Relaxed structures from a DFT study of a free-standing (111) film of 4 cation layers cut from cubic (Fm-3m) HfO2; bare

They can include metastable forms, forms that only their symmetry keeps from distorting, and reference structures, such as a clean host or a free molecule. Many lattices were held, and may come from another functional. Learned potentials proposed many of the starting structures, and made any amorphous part.

A film (16 Hf and 32 O atoms), relaxed in r2SCAN+rVV10:
48
Lattice="7.1274 0 0 3.5637 6.1725 0 0 0 24.5" pbc="T T F"
O 1.933 1.117 7.011
O 7.279 4.203 7.012
O 5.296 1.002 7.177
O 3.514 4.088 7.177
Hf 3.573 2.064 7.846
Hf 8.919 5.15 7.846
Hf 7.181 2.091 7.917
Hf 5.399 5.178 7.917
O 0.177 0.104 8.535
O 5.522 3.19 8.534
O 8.827 3.04 8.722
O 7.045 6.127 8.722
O 3.71 2.143 9.924
O 9.056 5.229 9.924
O 7.011 1.992 10.13
O 5.229 5.078 10.131
Hf 0.002 0.003 10.763
Hf 3.584 0.013 10.787
Hf 1.802 3.099 10.787
Hf 5.348 3.089 10.763
O 1.922 1.111 11.4
O 7.267 4.197 11.4
O 5.219 0.957 11.629
O 3.437 4.043 11.629
O 0.117 0.068 12.872
O 5.462 3.155 12.871
O 8.76 3.001 13.1
O 6.978 6.087 13.1
Hf 1.753 1.012 13.713
Hf 5.334 1.022 13.737
Hf 3.552 4.108 13.737
Hf 7.098 4.099 13.713
O 3.67 2.119 14.37
O 9.016 5.205 14.37
O 6.971 1.969 14.576
O 5.19 5.055 14.576
O 1.854 1.072 15.778
O 7.2 4.158 15.779
O 5.16 0.921 15.966
O 3.378 4.007 15.966
Hf 3.501 2.019 16.584
Hf 8.847 5.106 16.584
Hf 7.109 2.048 16.654
Hf 5.327 5.134 16.654
O 0.04 0.023 17.323
O 5.386 3.11 17.323
O 8.749 2.996 17.489
O 6.967 6.082 17.489

A film (16 Hf and 32 O atoms), relaxed in r2SCAN+rVV10 with its symmetry held:
48
Lattice="7.1274 0 0 3.5637 6.1725 0 0 0 24.2" pbc="T T F"
O 1.782 1.029 6.983
O 5.346 1.029 6.983
O 3.564 4.115 6.983
O 7.127 4.115 6.983
Hf 3.564 2.057 7.77
Hf 7.127 2.057 7.77
Hf 5.346 5.144 7.77
Hf 8.909 5.144 7.77
O 0 0 8.498
O 3.564 0 8.498
O 1.782 3.086 8.498
O 5.346 3.086 8.498
O 3.564 2.057 9.898
O 7.127 2.057 9.898
O 5.346 5.144 9.898
O 8.909 5.144 9.898
Hf 0 0 10.634
Hf 3.564 0 10.634
Hf 1.782 3.086 10.634
Hf 5.346 3.086 10.634
O 1.782 1.029 11.361
O 5.346 1.029 11.361
O 3.564 4.115 11.361
O 7.127 4.115 11.361
O 0 0 12.839
O 3.564 0 12.839
O 1.782 3.086 12.839
O 5.346 3.086 12.839
Hf 1.782 1.029 13.566
Hf 5.346 1.029 13.566
Hf 3.564 4.115 13.566
Hf 7.127 4.115 13.566
O 3.564 2.057 14.302
O 7.127 2.057 14.302
O 5.346 5.144 14.302
O 8.909 5.144 14.302
O 1.782 1.029 15.702
O 5.346 1.029 15.702
O 3.564 4.115 15.702
O 7.127 4.115 15.702
Hf 3.564 2.057 16.43
Hf 7.127 2.057 16.43
Hf 5.346 5.144 16.43
Hf 8.909 5.144 16.43
O 0 0 17.217
O 3.564 0 17.217
O 1.782 3.086 17.217
O 5.346 3.086 17.217
